Relaxed surfaces of Lu3GeS2 (Immm)

Miller indices refer to the conventional cell with roughly a = 3.9 Å, b = 5.5 Å, c = 11.7 Å. A slab's termination, or an adsorbate's site, needn't be the most stable one. Unless it was free, the lattice is the bulk crystal's, which may come from another functional.

A (103) slab (5 Ge, 15 Lu and 10 S atoms), relaxed in r2SCAN:
30
Lattice="5.4966 0 0 -2.7483 8.278 0 0 0 26.3058" pbc="T T F"
Ge 0 2.706 7.362
S 2.748 5.463 7.641
S 0 8.142 7.625
Lu 2.748 2.678 7.756
Lu 0 5.406 7.823
Lu 2.748 8.225 7.767
Lu 0 2.654 10.346
S 2.748 2.68 10.397
S 0 5.414 10.423
Lu 2.748 5.44 10.426
Lu 0 8.188 10.444
Ge 2.748 8.196 10.423
S 0 2.664 13.107
Lu 2.748 2.661 13.139
Lu 0 5.429 13.153
Ge 2.748 5.429 13.153
S 0 8.193 13.198
Lu 2.748 8.197 13.167
Lu 0 2.669 15.862
Ge 2.748 2.662 15.883
S 0 5.444 15.883
Lu 2.748 5.418 15.879
S 2.748 8.177 15.909
Lu 0 8.203 15.96
Lu 2.748 2.632 18.539
Lu 0 5.451 18.483
Lu 2.748 8.179 18.55
S 0 2.716 18.681
S 2.748 5.395 18.664
Ge 0 8.151 18.943

A (010) slab (5 Ge, 15 Lu and 10 S atoms), relaxed in r2SCAN:
30
Lattice="3.9181 0 0 0 11.659 0 0 0 26.2332" pbc="T T F"
Ge 1.959 5.83 7.465
S 1.959 1.902 7.554
S 1.959 9.757 7.554
Lu 0 0 7.787
Lu 0 3.918 7.756
Lu 0 7.741 7.756
Ge 0 0 10.399
Lu 1.959 1.93 10.409
S 0 3.875 10.381
Lu 1.959 5.83 10.357
S 0 7.784 10.381
Lu 1.959 9.729 10.409
Lu 0 0 13.117
S 1.959 1.945 13.117
Lu 0 3.904 13.117
Ge 1.959 5.83 13.117
Lu 0 7.755 13.117
S 1.959 9.714 13.117
Ge 0 0 15.834
Lu 1.959 1.93 15.824
Lu 1.959 9.729 15.824
S 0 3.875 15.853
Lu 1.959 5.83 15.876
S 0 7.784 15.853
Lu 0 0 18.446
Lu 0 3.918 18.477
Lu 0 7.741 18.477
S 1.959 1.902 18.679
S 1.959 9.757 18.679
Ge 1.959 5.83 18.768

A (105) slab (6 Ge, 18 Lu and 12 S atoms), relaxed in r2SCAN:
36
Lattice="5.4966 0 0 -2.7483 11.3988 0 0 0 26.6089" pbc="T T F"
S 0 6.772 7.593
Lu 2.748 6.914 7.737
Ge 2.748 9.536 8.065
Lu 0 9.361 8.446
S 2.748 0.651 8.972
Lu 0 0.591 9.192
S 0 3.241 9.576
Lu 2.748 3.212 9.771
Lu 0 5.915 10.201
Ge 2.748 5.948 10.235
Lu 2.748 8.649 10.928
S 0 8.638 10.992
Lu 0 11.319 11.65
S 2.748 11.295 11.677
Lu 0 2.6 12.326
Ge 2.748 2.599 12.335
S 0 5.287 12.98
Lu 2.748 5.288 12.951
S 2.748 7.936 13.629
Lu 0 7.935 13.658
Ge 0 10.624 14.274
Lu 2.748 10.623 14.283
S 0 1.928 14.932
Lu 2.748 1.904 14.958
S 2.748 4.585 15.617
Lu 0 4.574 15.681
Ge 0 7.276 16.374
Lu 2.748 7.308 16.408
Lu 0 10.011 16.838
S 2.748 9.982 17.033
Lu 0 1.233 17.416
S 2.748 1.173 17.637
Lu 2.748 3.862 18.163
Ge 0 3.687 18.544
Lu 0 6.309 18.872
S 2.748 6.451 19.016

A (001) slab (3 Ge, 9 Lu and 6 S atoms), relaxed in r2SCAN:
18
Lattice="3.9181 0 0 0 5.4966 0 0 0 30.8018" pbc="T T F"
S 1.959 0 7.597
Lu 1.959 2.748 7.808
Lu 0 0 9.493
Ge 0 2.748 9.597
S 1.959 0 11.519
Lu 1.959 2.748 11.542
Lu 0 0 13.465
S 0 2.748 13.458
Ge 1.959 0 15.401
Lu 1.959 2.748 15.401
Lu 0 0 17.336
S 0 2.748 17.344
S 1.959 0 19.282
Lu 1.959 2.748 19.26
Ge 0 2.748 21.205
Lu 0 0 21.308
Lu 1.959 2.748 22.994
S 1.959 0 23.205
